Relaxed structures: P41212 SiO2(100) on R-3m B(11-20)

1 cell of SiO2(100) on 1 of B(11-20), with [010] along [1-10-1]; the film is strained by +4.1% and +0.0% in the plane and −0.3% along its normal. The learned potential PET-MAD placed the film on the substrate, for up to three pairs of terminations. DFT then relaxed up to 6 Å on each side of the interface, with the rest of the substrate held and the rest of the film rigid, and the same atoms of each slab alone.

The interface (84 B, 32 O and 16 Si atoms), relaxed in r2SCAN+rVV10:
132
Lattice="5.0373 0 0 0.2787 7.0191 0 0 0 51.2" pbc="T T F"
B 0.835 3.04 6.601
B 4.486 3.967 6.595
B 4.484 2.414 7.12
B 0.832 4.593 7.123
B 1.855 3.441 7.916
B 3.467 3.571 7.913
B 4.403 5.17 7.947
B 0.917 1.841 7.951
B 1.769 0.564 8.793
B 4.357 2.305 8.794
B 0.964 4.705 8.798
B 3.55 6.45 8.795
B 0.875 2.989 9.345
B 4.447 4.022 9.338
B 3.358 1.127 9.41
B 1.964 5.889 9.408
B 0.84 0.085 10.296
B 1.862 1.534 10.296
B 3.457 5.478 10.298
B 4.479 6.931 10.299
B 3.372 1.17 11.168
B 1.945 5.848 11.164
B 0.859 2.991 11.292
B 4.457 4.028 11.292
B 1.799 0.519 11.731
B 3.517 6.5 11.731
B 4.334 2.331 11.864
B 0.982 4.688 11.864
B 0.823 1.96 12.736
B 1.828 3.439 12.736
B 3.488 3.58 12.736
B 4.494 5.06 12.736
B 4.334 2.331 13.607
B 0.982 4.688 13.607
B 1.799 0.519 13.74
B 3.517 6.5 13.74
B 0.859 2.991 14.179
B 4.457 4.028 14.179
B 3.361 1.179 14.312
B 1.955 5.84 14.312
B 0.83 0.07 15.184
B 1.836 1.55 15.184
B 3.481 5.469 15.184
B 4.487 6.949 15.184
B 3.361 1.179 16.055
B 1.955 5.84 16.055
B 0.859 2.991 16.188
B 4.457 4.028 16.188
B 1.799 0.519 16.627
B 3.517 6.5 16.627
B 4.334 2.331 16.761
B 0.982 4.688 16.761
B 0.823 1.96 17.631
B 1.828 3.439 17.631
B 3.488 3.58 17.631
B 4.494 5.06 17.631
B 4.334 2.331 18.503
B 0.982 4.688 18.503
B 1.799 0.519 18.636
B 3.517 6.5 18.636
B 0.86 2.991 19.075
B 4.452 4.03 19.07
B 3.369 1.177 19.217
B 1.947 5.847 19.211
B 0.835 0.077 20.083
B 1.848 1.53 20.074
B 3.468 5.488 20.081
B 4.481 6.948 20.09
B 3.349 1.157 20.981
B 1.966 5.876 20.967
B 0.846 2.981 21.052
B 4.443 4.027 21.071
B 1.761 0.562 21.573
B 0.983 4.694 21.607
B 3.55 6.455 21.581
B 4.333 2.339 21.662
B 0.855 1.821 22.437
B 1.838 3.429 22.496
B 4.436 5.179 22.479
B 3.499 3.596 22.56
B 0.815 4.544 23.224
B 4.345 2.254 23.383
B 0.885 2.9 23.835
B 4.5 4.034 24.005
O 3.535 1.377 24.193
O 1.341 2.659 25.279
Si 2.758 1.731 25.534
Si 4.896 3.587 25.875
O 2.285 0.436 26.37
O 3.785 2.567 26.494
O 0.455 4.373 27.143
Si 2.676 0.105 27.91
O 4.5 6.665 28.006
Si 0.468 5.45 28.345
O 1.993 5.956 28.462
O 2.437 1.445 28.769
O 5.077 4.834 29.769
Si 2.241 1.897 30.296
O 0.726 2.396 30.508
O 3.266 3.118 30.608
Si 4.789 3.639 30.809
O 2.483 0.606 31.235
O 5.027 4.136 32.327
Si 2.617 0.116 32.765
O 4.411 6.637 32.979
O 1.87 5.915 33.076
Si 0.347 5.394 33.279
O 2.375 1.409 33.702
O 5.149 4.896 34.796
Si 2.241 1.897 35.233
O 0.726 2.396 35.445
O 3.266 3.118 35.545
Si 4.789 3.639 35.746
O 2.483 0.606 36.172
O 5.027 4.136 37.264
Si 2.617 0.116 37.702
O 4.411 6.637 37.916
O 1.87 5.915 38.013
Si 0.347 5.394 38.216
O 2.375 1.409 38.639
O 5.232 4.922 39.75
Si 2.288 2.004 40.126
O 3.306 3.229 40.284
O 0.784 2.436 40.476
Si 4.805 3.684 40.698
O 2.77 0.837 41.185
O 4.808 4.151 42.221
O 1.197 6.325 42.303
Si 2.68 6.788 42.287
O 3.82 6.314 43.222
Si 5.214 5.332 43.297
O 0.773 5.025 44.651

The strained slab of P41212 SiO2(100) alone (32 O and 16 Si atoms), relaxed in r2SCAN+rVV10:
48
Lattice="5.0373 0 0 0.2787 7.0191 0 0 0 34.56" pbc="T T F"
O 3.215 1.466 6.957
Si 2.544 1.714 8.287
O 1.067 2.54 8.403
Si 4.975 3.192 9.223
O 3.477 2.783 9.301
O 2.247 0.492 9.37
O 0.325 4.332 10.236
Si 2.619 0.152 10.875
O 4.444 6.692 11.02
Si 0.41 5.492 11.382
O 1.935 5.99 11.437
O 2.413 1.472 11.793
O 5.054 4.875 12.815
Si 2.22 1.922 13.322
O 0.705 2.42 13.534
O 3.245 3.142 13.634
Si 4.768 3.663 13.835
O 2.462 0.63 14.261
O 5.006 4.161 15.353
Si 2.596 0.14 15.791
O 4.389 6.662 16.005
O 1.848 5.94 16.103
Si 0.326 5.419 16.305
O 2.353 1.433 16.729
O 5.127 4.92 17.822
Si 2.22 1.922 18.259
O 0.705 2.42 18.471
O 3.245 3.142 18.571
Si 4.768 3.663 18.773
O 2.462 0.63 19.198
O 5.006 4.161 20.29
Si 2.596 0.14 20.729
O 4.389 6.662 20.942
O 1.848 5.94 21.04
Si 0.326 5.419 21.242
O 2.353 1.433 21.666
O 5.211 4.946 22.776
Si 2.267 2.028 23.152
O 3.284 3.254 23.311
O 0.762 2.461 23.503
Si 4.784 3.708 23.725
O 2.749 0.861 24.211
O 4.787 4.176 25.248
O 1.175 6.349 25.329
Si 2.658 6.812 25.313
O 3.799 6.338 26.248
Si 5.193 5.356 26.323
O 0.751 5.049 27.677

The interface (84 B, 32 O and 16 Si atoms), relaxed in r2SCAN+rVV10:
132
Lattice="5.0373 0 0 0.2787 7.0191 0 0 0 50.4" pbc="T T F"
B 0.835 3.04 6.765
B 4.486 3.967 6.758
B 4.484 2.414 7.284
B 0.832 4.593 7.287
B 0.917 1.841 8.114
B 1.855 3.441 8.079
B 3.467 3.571 8.077
B 4.403 5.17 8.111
B 1.769 0.564 8.956
B 4.357 2.305 8.958
B 0.964 4.705 8.962
B 3.55 6.45 8.959
B 0.875 2.989 9.508
B 4.447 4.022 9.502
B 3.358 1.127 9.573
B 1.964 5.889 9.571
B 0.84 0.085 10.46
B 1.862 1.534 10.459
B 3.457 5.478 10.461
B 4.479 6.931 10.463
B 3.372 1.17 11.331
B 1.945 5.848 11.328
B 0.859 2.991 11.456
B 4.457 4.028 11.456
B 1.799 0.519 11.894
B 3.517 6.5 11.894
B 4.334 2.331 12.028
B 0.982 4.688 12.028
B 0.823 1.96 12.899
B 1.828 3.439 12.899
B 3.488 3.58 12.899
B 4.494 5.06 12.899
B 4.334 2.331 13.77
B 0.982 4.688 13.77
B 1.799 0.519 13.904
B 3.517 6.5 13.904
B 0.859 2.991 14.342
B 4.457 4.028 14.342
B 3.361 1.179 14.476
B 1.955 5.84 14.476
B 0.83 0.07 15.347
B 1.836 1.55 15.347
B 3.481 5.469 15.347
B 4.487 6.949 15.347
B 3.361 1.179 16.218
B 1.955 5.84 16.218
B 0.859 2.991 16.352
B 4.457 4.028 16.352
B 1.799 0.519 16.79
B 3.517 6.5 16.79
B 4.334 2.331 16.924
B 0.982 4.688 16.924
B 0.823 1.96 17.795
B 1.828 3.439 17.795
B 3.488 3.58 17.795
B 4.494 5.06 17.795
B 4.334 2.331 18.666
B 0.982 4.688 18.666
B 1.799 0.519 18.8
B 3.517 6.5 18.8
B 0.857 2.995 19.243
B 4.454 4.029 19.237
B 3.369 1.172 19.371
B 1.948 5.847 19.375
B 0.834 0.079 20.24
B 1.855 1.529 20.229
B 3.465 5.491 20.243
B 4.484 6.944 20.246
B 3.354 1.15 21.127
B 1.961 5.881 21.134
B 0.849 3.007 21.22
B 4.462 4.048 21.241
B 1.78 0.564 21.725
B 3.544 6.461 21.743
B 4.33 2.3 21.816
B 0.969 4.745 21.823
B 0.893 1.831 22.574
B 1.833 3.465 22.623
B 4.432 5.178 22.634
B 3.488 3.589 22.663
B 4.409 2.296 23.539
B 0.909 4.734 23.547
B 0.921 2.936 23.93
B 4.488 3.984 23.999
O 1.425 5.437 24.774
Si 3.348 2.309 25.172
O 1.671 2.877 25.343
O 4.255 3.937 25.614
Si 0.886 4.341 25.82
O 3.436 1.306 26.422
O 1.192 4.672 27.366
Si 3.662 0.71 27.891
O 0.115 0.113 28
O 2.908 6.532 28.233
Si 1.412 5.944 28.363
O 3.522 1.983 28.867
O 1.164 5.439 29.878
Si 3.346 2.476 30.381
O 1.831 2.975 30.593
O 4.372 3.697 30.693
Si 0.857 4.218 30.894
O 3.589 1.185 31.32
O 1.095 4.716 32.412
Si 3.723 0.695 32.851
O 0.2 0.198 33.064
O 2.975 6.495 33.162
Si 1.452 5.974 33.364
O 3.48 1.988 33.788
O 1.217 5.475 34.881
Si 3.346 2.476 35.319
O 1.831 2.975 35.53
O 4.372 3.697 35.63
Si 0.857 4.218 35.831
O 3.589 1.185 36.257
O 1.095 4.716 37.349
Si 3.723 0.695 37.788
O 0.2 0.198 38.001
O 2.975 6.495 38.099
Si 1.452 5.974 38.301
O 3.48 1.988 38.725
O 1.284 5.484 39.838
Si 3.407 2.474 40.261
O 4.407 3.736 40.437
O 1.895 2.98 40.557
Si 0.873 4.196 40.737
O 3.811 1.229 41.196
O 0.914 4.814 42.265
Si 1.333 6.258 42.734
Si 3.559 0.986 42.819
O 2.851 6.603 42.752
O 5.012 0.23 43.257
O 3.047 2.148 43.654

The strained slab of P41212 SiO2(100) alone (32 O and 16 Si atoms), relaxed in r2SCAN+rVV10:
48
Lattice="5.0373 0 0 0.2787 7.0191 0 0 0 32" pbc="T T F"
O 0.842 5.849 6.785
O 1.784 3.22 7.11
Si 3.18 2.754 7.611
O 4.381 3.72 7.635
Si 0.813 4.544 7.562
O 3.361 1.265 8.089
O 1.234 4.632 9.174
Si 3.693 0.679 9.589
O 0.163 0.159 9.703
O 2.952 6.52 9.96
Si 1.436 5.956 10.07
O 3.512 2.011 10.502
O 1.168 5.518 11.606
Si 3.351 2.504 12.037
O 1.836 3.003 12.248
O 4.377 3.725 12.348
Si 0.862 4.246 12.549
O 3.594 1.213 12.975
O 1.1 4.744 14.067
Si 3.728 0.723 14.505
O 0.205 0.225 14.719
O 2.98 6.522 14.817
Si 1.457 6.001 15.019
O 3.485 2.016 15.443
O 1.222 5.503 16.536
Si 3.351 2.504 16.974
O 1.836 3.003 17.185
O 4.377 3.725 17.285
Si 0.862 4.246 17.486
O 3.594 1.213 17.912
O 1.1 4.744 19.004
Si 3.728 0.723 19.443
O 0.205 0.225 19.656
O 2.98 6.522 19.754
Si 1.457 6.001 19.956
O 3.485 2.016 20.38
O 1.289 5.511 21.494
Si 3.412 2.501 21.916
O 4.412 3.764 22.091
O 1.9 3.008 22.212
Si 0.878 4.224 22.392
O 3.816 1.257 22.851
O 0.919 4.841 23.92
Si 1.338 6.286 24.389
O 2.856 6.63 24.406
Si 3.564 1.014 24.474
O 5.017 0.258 24.911
O 3.052 2.176 25.309
